Relaxed structures: amorphous Ge28Ga23Se49

A learned potential made each cell by melting and quenching, and DFT then relaxed it at 0 K.

A cell of the glass, with its volume free (Ga22Ge27Se47), relaxed in r2SCAN+rVV10:
96
Lattice="13.4025 0 0 0 13.4025 0 0 0 13.4025" pbc="T T T"
Ge 12.123 6.383 0.006
Ga 10.963 0.709 0.058
Ge 4.047 1.844 0.24
Ge 10.762 8.364 0.838
Se 8.064 12.53 0.776
Se 2.279 7.801 0.867
Se 10.369 4.767 1.041
Ge 8.374 7.808 0.994
Ge 7.723 3.648 1.219
Ga 2.112 5.388 1.308
Ga 6.247 11.016 1.332
Ga 2.756 0.116 1.399
Ge 11.283 10.743 1.513
Se 0.295 10.25 1.778
Se 5.459 2.916 1.855
Se 10.837 0.788 2.44
Ge 8.294 5.753 2.391
Se 7.26 9.296 2.569
Se 0.339 4.309 2.748
Se 4.648 12.337 2.66
Ge 3.821 4.558 2.891
Ga 8.961 2.347 3.017
Ga 3.298 8.246 3.042
Ge 9.366 12.119 3.017
Se 1.2 0.578 3.106
Ga 11.467 5.181 3.089
Se 5.15 6.607 3.224
Se 11.114 7.652 3.248
Ga 13.212 8.799 3.73
Ge 3.311 10.598 3.73
Ga 1.043 11.707 3.733
Se 7.545 0.605 4.012
Ge 4.143 2.542 4.462
Se 1.622 7.589 4.625
Se 10.009 4.022 4.678
Se 12.511 10.846 4.996
Se 6.313 3.689 5.275
Ge 0.605 4.697 5.3
Ga 5.812 5.998 5.536
Se 7.608 7.733 5.735
Ge 12.036 3.148 5.897
Se 11.566 0.795 5.989
Se 4.239 10.136 5.975
Se 2.272 3.023 6.181
Ga 7.395 0.209 6.38
Se 11.401 6.965 6.456
Se 8.309 11.277 6.525
Se 4.955 0.533 6.619
Ge 6.465 9.527 7.156
Se 1.41 12.935 7.228
Ga 13.36 11.054 7.273
Ga 3.595 12.082 7.296
Se 4.351 6.386 7.378
Ga 9.252 7.091 7.446
Ge 5.65 2.725 7.905
Se 1.033 9.022 7.946
Se 7.934 1.728 8.123
Ge 3.314 4.157 8.101
Ge 11.563 4.353 8.092
Ge 10.656 0.707 8.255
Se 0.637 5.504 8.632
Se 8.428 5.142 8.672
Ge 12.461 7.559 8.673
Ga 9.316 10.999 8.724
Se 11.622 11.73 8.923
Se 12.466 2.21 9.238
Ga 5.999 5.896 9.278
Se 9.231 8.641 9.378
Se 4.121 11.397 9.598
Ge 6.815 8.231 9.947
Se 2.441 1.63 10.243
Ge 5.768 3.598 10.431
Se 3.325 7.901 10.425
Ge 1.501 9.797 10.358
Se 8.003 12.102 10.507
Ga 6.161 10.474 10.59
Ga 1.343 6.483 10.784
Ge 8.794 5.323 11.203
Se 11.227 5.478 11.164
Ga 3.645 13.135 11.237
Ge 0.394 0.338 11.253
Ga 11.536 3.017 11.319
Se 13.325 8.219 11.578
Se 9.543 1.661 11.688
Ge 3.619 3.266 11.707
Ge 7.541 7.311 12.129
Ga 7.658 3.321 12.157
Se 5.597 0.548 12.324
Se 1.654 4.625 12.359
Ge 9.019 10.843 12.544
Se 11.392 11.827 12.644
Ga 4.158 7.941 12.724
Se 4.987 10.277 12.787
Se 1.955 12.289 12.813
Se 13.007 1.997 13.023
Se 5.597 6.119 13.008

A cell of the glass, with its volume free (Ga24Ge29Se51), relaxed in r2SCAN+rVV10:
104
Lattice="13.7786 0 0 0 13.7786 0 0 0 13.7786" pbc="T T T"
Ga 13.485 5.206 0.043
Se 1.695 12.404 0.041
Se 4.472 0.698 0.466
Ge 13.694 1.059 0.662
Se 12.171 3.184 0.709
Ga 4.05 11.958 0.815
Ga 2.808 7.351 1.648
Se 1.601 5.229 1.714
Ga 7.776 3.274 1.789
Se 1.589 9.389 1.758
Ge 7.387 6.96 1.851
Se 9.189 5.224 2.132
Se 9.744 11.937 2.124
Ga 7.81 13.405 2.145
Ge 8.65 9.201 2.468
Se 11.657 7.875 2.849
Se 6.32 10.211 2.766
Ge 0.718 1.983 2.859
Se 5.608 3.397 3.021
Se 8.947 1.661 3.092
Ge 3.979 12.451 3.289
Ga 13.705 8.976 3.366
Ga 6.002 5.798 3.454
Se 2.107 0.165 3.949
Se 3.923 6.97 3.859
Ge 6.214 13.318 4.041
Se 12.481 1.1 4.099
Se 12.497 4.626 4.104
Ga 1.01 5.353 4.099
Ga 4.916 9.135 4.311
Ga 10.261 11.476 4.423
Ge 6.925 1.908 4.541
Se 12.741 10.932 4.54
Ga 9.336 5.292 4.652
Se 3.052 10.712 4.758
Ge 11.295 6.709 4.879
Ga 0.058 13.024 4.914
Se 1.082 7.646 5.157
Se 9.29 9.311 5.175
Se 2.297 3.744 5.278
Se 7.181 5.766 5.737
Se 9.709 13.263 5.925
Ge 12.483 2.942 5.996
Se 9.947 3.381 5.974
Ge 7.406 12.58 6.058
Ga 7.367 3.353 6.534
Ge 13.003 7.227 6.617
Se 5.632 8.972 6.641
Ga 7.728 10.283 6.776
Ge 2.747 0.927 6.926
Ga 3.931 10.689 7.027
Se 0.302 13.109 7.284
Se 5.198 2.11 7.362
Ga 2.163 4.595 7.543
Se 4.044 6.001 7.785
Se 12.276 9.296 7.772
Ge 6.385 0.051 7.983
Se 13.646 5.464 8.058
Se 2.209 9.336 8.06
Ga 0.407 10.892 8.238
Se 4.168 12.714 8.275
Ga 7.692 6.286 8.418
Se 10.239 6.312 8.398
Ge 10.724 1.751 8.682
Se 1.904 2.462 8.823
Se 7.552 3.855 8.993
Ge 7.87 9.895 9.242
Ge 9.961 4.07 9.44
Ge 6.451 7.901 9.802
Ga 11.425 8.094 9.795
Se 10.531 12.084 9.811
Ge 4.032 1.787 10.036
Ge 4.331 6.534 10.181
Se 12.567 1.841 10.34
Ga 3.248 8.798 10.331
Se 0.722 11.993 10.396
Ge 9.315 0.36 10.514
Se 6.844 0.093 10.734
Ge 9.799 9.703 10.739
Ga 6.583 11.312 10.773
Ga 12.504 13.213 10.843
Se 4.041 3.835 11.293
Ge 13.06 7.144 11.427
Se 4.246 10.87 11.357
Se 0.431 5.086 11.524
Se 10.07 4.594 11.726
Se 7.662 7.252 11.892
Se 1.264 8.589 11.932
Ge 2.884 0.299 12.249
Ga 11.297 2.67 12.296
Ga 0.429 10.736 12.522
Se 1.328 2.074 12.806
Se 9.978 0.606 12.945
Ge 9.029 9.12 13.089
Se 7.501 11.095 13.056
Ge 12.162 13.212 13.213
Se 7.335 2.788 13.266
Se 4.014 7.225 13.366
Ge 6.843 0.304 13.588
Ge 4.964 3.724 13.555
Ge 6.141 6.067 13.591
Se 12.123 7.179 13.618
Ge 5.245 9.929 13.654
Se 12.114 10.868 13.701

A cell of the glass, with its volume free (Ga22Ge27Se47), relaxed in r2SCAN+rVV10:
96
Lattice="13.5478 0 0 0 13.5478 0 0 0 13.5478" pbc="T T T"
Ge 0.31 12.307 0.068
Se 6.219 0.08 0.396
Ge 3.78 5.265 0.373
Ge 0.013 9.517 0.527
Se 9.208 2.538 0.827
Se 2.601 1.91 1.031
Se 11.231 5.758 1.024
Se 10.962 9.8 1.214
Se 3.008 11.562 1.18
Ga 4.122 0.067 1.492
Se 1.701 5.791 1.63
Se 7.909 7.068 1.727
Ga 10.149 7.676 2.224
Se 4.294 8.494 2.257
Se 13.151 13.117 2.377
Se 5.035 4.518 2.466
Ge 13.462 3.877 3.003
Se 7.802 10.612 3.013
Ga 12.097 10.969 3.019
Ga 6.582 8.559 3.141
Ga 1.601 11.786 3.095
Ga 3.468 6.381 3.164
Se 0.503 9.567 3.191
Ga 9.417 2.822 3.379
Se 4.623 0.412 3.902
Ga 3.994 2.794 3.923
Se 7.863 1.212 4.115
Se 8.248 4.835 4.29
Se 11.56 2.587 4.43
Se 1.679 2.798 4.675
Se 10.548 7.919 4.667
Se 13.104 5.72 4.823
Ge 9.01 9.855 4.923
Se 10.663 11.664 4.881
Ge 2.803 12.642 5.061
Se 3.192 6.749 5.434
Se 6.506 7.684 5.378
Se 3.943 10.61 5.539
Ga 7.403 2.976 5.664
Ga 1.699 4.998 5.73
Se 5.036 3.667 5.957
Ga 9.552 5.948 6.032
Ge 11.582 4.347 6.233
Ge 5.988 11.791 6.272
Se 0.523 10.481 6.47
Ge 7.237 9.631 6.592
Se 12.05 0.339 6.812
Ge 12.047 11.51 6.953
Ge 2.63 0.404 7.234
Ge 6.739 0.861 7.762
Ge 4.505 2.083 7.779
Se 8.221 2.845 7.886
Ge 0.352 1.102 8.032
Se 1.395 4.854 8.136
Se 8.781 12.239 8.064
Se 8.281 6.335 8.231
Se 11.946 6.963 8.162
Ge 13.001 3.411 8.297
Se 2.237 8.102 8.475
Ga 1.388 10.406 8.736
Ge 7.798 8.71 8.794
Ge 5.31 11.42 8.755
Ge 10.777 11.212 9.016
Se 2.996 12.221 9.091
Ga 3.364 3.78 9.186
Ga 0.088 7.645 9.696
Ga 10.23 6.444 9.78
Se 5.976 0.072 10.121
Se 4.682 5.562 10.141
Se 0.225 0.047 10.203
Ge 5.79 9.312 10.181
Ge 3.826 7.804 10.266
Ge 9.608 9.567 10.317
Ga 8.225 12.844 10.322
Se 13.373 9.93 10.496
Ga 11.503 12.943 10.539
Se 9.799 1.154 10.614
Ga 12.577 3.984 10.734
Se 10.215 4.237 10.83
Se 2.651 2.286 11.095
Se 0.347 5.939 11.468
Ge 10.177 7.776 11.791
Se 8.495 11.087 11.891
Se 2.687 8.404 12.303
Se 7.254 5.239 12.419
Ge 6.359 1.917 12.457
Ga 0.997 1.061 12.628
Ge 6.38 9.607 12.609
Ga 7.854 7.603 12.755
Ga 10.792 1.403 12.882
Se 12.8 2.804 12.922
Ge 4.045 2.985 12.938
Ge 12.379 7.357 12.958
Se 11.398 12.626 12.99
Ga 9.419 4.677 13.145
Ge 4.704 7.654 13.479

A cell of the glass, with its volume free (Ga24Ge29Se51), relaxed in r2SCAN+rVV10:
104
Lattice="13.855 0 0 0 13.855 0 0 0 13.855" pbc="T T T"
Ga 12.356 0.086 0.028
Se 1.391 6.462 0.088
Ge 6.215 8.998 0.127
Se 10.862 2.075 0.152
Se 7.701 13.712 0.526
Ge 0.745 4.101 0.67
Se 11.545 5.599 1.178
Se 3.798 9.176 1.337
Se 4.402 5.133 1.445
Ga 5.953 12.103 1.406
Ge 4.712 1.571 1.619
Ge 2.888 3.262 1.71
Ga 9.08 4.678 1.653
Se 0.131 0.4 1.797
Ge 12.422 3.372 1.824
Ge 1.557 10.376 1.787
Ge 8.96 1.758 1.858
Ge 0.971 7.897 2.125
Se 3.987 13.229 2.173
Ge 6.716 9.979 2.461
Se 9.201 10.365 2.452
Se 10.48 13.784 2.832
Ga 12.879 6.627 2.956
Ge 3.407 7.37 2.956
Se 12.825 10.524 3.052
Se 7.291 6.414 3.419
Ga 5.536 4.611 3.514
Se 6.107 2.246 3.608
Ge 12.645 0.57 3.863
Ga 2.237 3.656 4.029
Se 9.864 3.693 4.081
Ga 10.868 9.579 4.09
Ga 9.294 12.189 4.154
Ga 12.258 3.095 4.53
Se 0.122 4.893 4.459
Ga 6.405 8.536 4.478
Se 7.01 12.646 4.654
Ga 9.244 5.871 4.848
Se 11.261 7.317 4.759
Ge 13.03 12.1 4.871
Ge 4.628 0.564 5.22
Se 3.857 5.135 5.165
Se 4.246 8.499 5.457
Se 2.26 1.826 5.701
Se 10.844 11.328 5.873
Se 3.151 12.018 5.866
Se 8.067 9.139 6.108
Ge 6.833 11.141 6.53
Se 0.938 9.091 6.645
Ge 0.909 11.485 6.723
Se 8.624 1.649 6.88
Ge 12.114 3.054 7.002
Ga 3.159 3.621 7.037
Ge 4.507 10.348 6.998
Se 8.553 5.733 7.104
Se 12.145 0.646 7.229
Ga 6.097 1.229 7.322
Ge 9.728 3.748 7.603
Se 1.641 5.392 7.766
Se 5.253 3.473 8.187
Ga 10.166 0.61 8.547
Se 12.116 7.075 8.537
Ga 7.742 12.073 8.562
Ga 13.812 3.736 8.676
Ga 0.04 8.677 8.801
Se 5.095 7.059 8.907
Ge 0.429 12.793 8.896
Se 1.57 1.96 9.092
Se 9.98 12.18 9.378
Se 6.689 0.167 9.499
Ge 4.341 9.621 9.571
Ga 2.971 6.086 9.695
Se 12.921 10.706 9.683
Se 6.984 10.023 9.874
Se 2.729 12.262 9.901
Ge 9.257 3.731 9.998
Ga 10.763 7.543 10.411
Ge 4.808 2.854 10.509
Se 1.714 8.04 10.521
Se 10.533 1.851 10.562
Ge 13.031 5.032 10.671
Ge 8.346 8.132 10.725
Ge 6.452 6.511 10.894
Ge 6.979 4.024 11.041
Ge 4.658 0.349 11.293
Ga 1.11 1.76 11.386
Se 3.305 4.504 11.45
Se 10.616 5.237 11.39
Se 13.283 13.794 11.575
Ge 9.377 13.073 11.826
Ga 0.043 6.933 11.956
Ga 1.62 12.646 12
Ga 12.769 10.587 12.108
Ga 7.764 11.155 12.062
Se 13.55 3.34 12.475
Se 11.957 8.305 12.476
Se 5.152 7.225 12.761
Se 2.589 0.794 13.011
Se 8.582 8.894 12.997
Se 5.465 11.156 12.988
Se 1.156 10.537 13.061
Se 7.302 3.516 13.344
Ge 6.048 1.412 13.355
Se 11.093 11.825 13.404

A cell of the glass, with its volume free (Ga22Ge27Se47), relaxed in r2SCAN+rVV10:
96
Lattice="13.4642 0 0 0 13.4642 0 0 0 13.4642" pbc="T T T"
Se 5.08 12.773 0.229
Ga 9.015 0.814 0.307
Ga 0.796 11.041 0.363
Ga 3.17 3.835 0.66
Se 2.427 9.364 0.681
Se 1.095 13.461 0.672
Se 8.853 11.849 0.837
Se 11.121 1.888 0.917
Ge 7.835 6.531 1.065
Ga 9.445 3.701 1.359
Se 3.287 6.111 1.435
Ga 3.327 0.163 1.631
Se 7.517 2.194 1.677
Ga 6.594 11.88 1.806
Se 13.177 6.157 1.997
Se 6.024 9.471 2.117
Se 12.669 10.9 2.255
Ga 10.272 10.549 2.441
Se 3.811 2.378 2.476
Se 9.493 8.21 2.461
Ga 3.641 9.98 2.619
Ga 13.13 13.299 2.745
Ge 0.248 3.847 2.853
Ge 10.983 0.936 3.202
Ga 11.15 6.613 3.244
Se 9.875 4.543 3.62
Se 3.391 12.156 3.564
Ge 8.402 1.481 3.947
Ga 3.622 5.7 3.928
Se 6.64 13.017 3.944
Se 6.086 6.014 4.084
Ge 0.409 8.472 4.171
Ge 11.807 3.082 4.322
Ge 2.295 3.717 4.277
Ga 6.041 8.42 4.353
Se 10.168 11.334 4.768
Se 0.599 0.503 4.943
Se 3.85 9.255 5.011
Ge 2.344 7.356 5.268
Se 12.243 6.932 5.367
Ga 7.835 11.557 5.399
Se 6.447 2.745 5.609
Ga 1.878 12.035 5.555
Ge 13.333 4.511 5.812
Ge 9.845 8.908 5.753
Ge 2.839 1.905 6.035
Se 0.229 10.307 6.031
Se 7.324 9.319 6.161
Ga 6.738 5.05 6.278
Ge 11.4 0.153 6.954
Se 8.725 5.952 7.221
Se 3.436 12.61 7.294
Ga 7.569 1.6 7.401
Ge 10.78 4.44 7.358
Se 7.779 12.634 7.524
Se 2.092 7.16 7.627
Se 1.14 2.707 7.749
Se 9.911 2.096 7.884
Se 4.98 5.449 7.888
Ga 0.885 9.182 8.132
Ge 4.428 2.897 8.179
Ge 10.13 9.764 8.225
Ge 13.46 0.708 8.422
Se 4.822 9.675 8.672
Se 12.049 8.322 8.803
Se 11.083 11.926 8.916
Ge 1.94 12.771 9.195
Ge 5.895 12.039 9.25
Se 6.299 1.93 9.371
Ga 5.329 7.405 9.382
Ge 13.374 5.436 9.638
Ga 7.992 4.609 9.661
Se 10.897 4.869 9.887
Ge 1.831 10.459 10.072
Ga 8.828 9.25 10.281
Ge 3.196 2.85 10.393
Se 7.449 7.218 10.558
Se 12.947 1.373 10.763
Se 3.168 0.458 10.923
Ge 0.856 3.436 10.943
Se 3.473 7.232 10.954
Se 7.567 11.228 10.999
Ga 12.191 8.654 11.212
Ge 4.032 9.741 11.243
Ge 9.938 12.197 11.259
Se 8.965 1.193 11.378
Ge 11.003 2.912 11.532
Se 13.337 10.835 11.571
Se 0.22 6.814 11.793
Se 4.692 3.766 12.249
Se 10.146 8.943 12.292
Ga 4.839 6.388 12.881
Ge 6.678 8.075 12.903
Se 9.125 5.135 12.994
Ge 12.427 5.156 13.216
Se 0.855 3.41 13.406

A cell of the glass, with its volume free (Ga24Ge29Se51), relaxed in r2SCAN+rVV10:
104
Lattice="13.9839 0 0 0 13.9839 0 0 0 13.9839" pbc="T T T"
Se 9.686 5.996 0.24
Ge 4.896 9.188 0.15
Se 9.768 2.542 0.398
Ga 7.666 1.44 0.455
Ge 2.306 12.033 0.675
Se 13.19 4.512 0.758
Ga 1.674 4.682 0.821
Ge 10.451 8.209 0.778
Ge 8.426 9.58 0.842
Se 1.721 7.128 1.009
Se 4.801 11.389 1.033
Ge 2.917 0.565 1.381
Se 10.692 13.002 1.525
Ge 4.995 5.218 1.905
Ge 12.703 10.452 1.894
Ge 5.282 7.731 2.132
Ga 8.466 11.921 2.052
Ga 8.569 5.774 2.317
Se 6.975 13.955 2.309
Ga 10.338 1.413 2.397
Se 3.097 3.721 2.602
Se 1.353 10.919 2.645
Se 6.893 4.137 2.836
Se 7.61 8.054 2.806
Se 11.677 8.445 2.852
Ga 12.333 4.3 3.106
Ga 3.681 10.68 3.144
Se 1.82 0.408 3.547
Se 12.303 1.999 3.619
Se 4.053 8.495 3.95
Ge 8.446 1.239 3.987
Se 10.306 5.432 4.054
Se 13.949 5.564 4.313
Se 8.851 11.195 4.378
Se 4.977 12.212 4.473
Ga 2.007 4.251 4.773
Ga 3.491 0.01 5.239
Se 4.686 2.089 5.263
Ge 9.739 3.303 5.291
Ge 6.459 10.317 5.331
Se 13.295 12.765 5.259
Ge 9.458 13.358 5.281
Se 2.984 6.148 5.785
Ge 6.863 1.619 6.029
Se 1.559 9.675 6.293
Se 1.174 2.575 6.38
Ga 13.647 4.611 6.634
Se 7.663 3.953 6.68
Ge 11.467 13.134 6.696
Se 12.08 8.524 6.944
Ga 0.705 11.779 6.931
Ge 11.433 3.767 7.02
Se 8.379 7.823 7.017
Ga 7.902 13.535 7.126
Ga 1.182 6.177 7.546
Se 2.656 13.279 7.487
Se 6.688 11.468 7.55
Ge 4.54 5.519 7.722
Se 4.762 8.114 7.843
Ge 0.374 8.415 7.923
Se 11.945 1.586 7.987
Ge 11.182 10.865 7.99
Ga 10.356 7.447 8.249
Ga 2.258 2.924 8.617
Ga 4.749 12.474 8.651
Ga 6.929 7.953 8.913
Ga 8.409 4.291 8.998
Se 10.732 5.087 8.951
Se 13.33 11.667 9.046
Se 4.58 2.565 9.152
Se 2.521 5.23 9.307
Se 8.923 13.361 9.366
Ge 3.412 9.151 9.729
Ga 10.482 1.16 9.829
Ge 5.094 0.464 10.028
Se 6.688 5.717 9.972
Ge 0.441 9.669 10.046
Se 0.795 1.748 10.224
Ge 9.634 10.481 10.269
Se 10.138 7.985 10.628
Ge 7.193 9.724 10.624
Se 5.008 10.909 10.649
Ga 7.372 0.749 10.808
Se 8.87 2.727 10.802
Ge 12.575 8.481 11.215
Se 3.687 7.325 11.425
Se 11.869 0.254 11.616
Se 13.645 6.367 11.596
Se 3.743 13.765 11.891
Ga 2.271 1.6 12.146
Ge 13.158 2.449 12.249
Ga 6.058 6.545 12.254
Se 10.341 10.928 12.597
Se 2.785 4.079 12.713
Se 1.577 10.663 12.768
Ge 6.966 8.783 12.928
Se 7.805 13.488 12.85
Ga 10.211 13.302 13.134
Se 5.812 2.326 13.227
Ga 2.749 8.625 13.268
Ge 5.119 4.558 13.504
Ge 12.268 9.265 13.565
Se 0.659 1.06 13.873
Ge 13.426 6.925 13.951
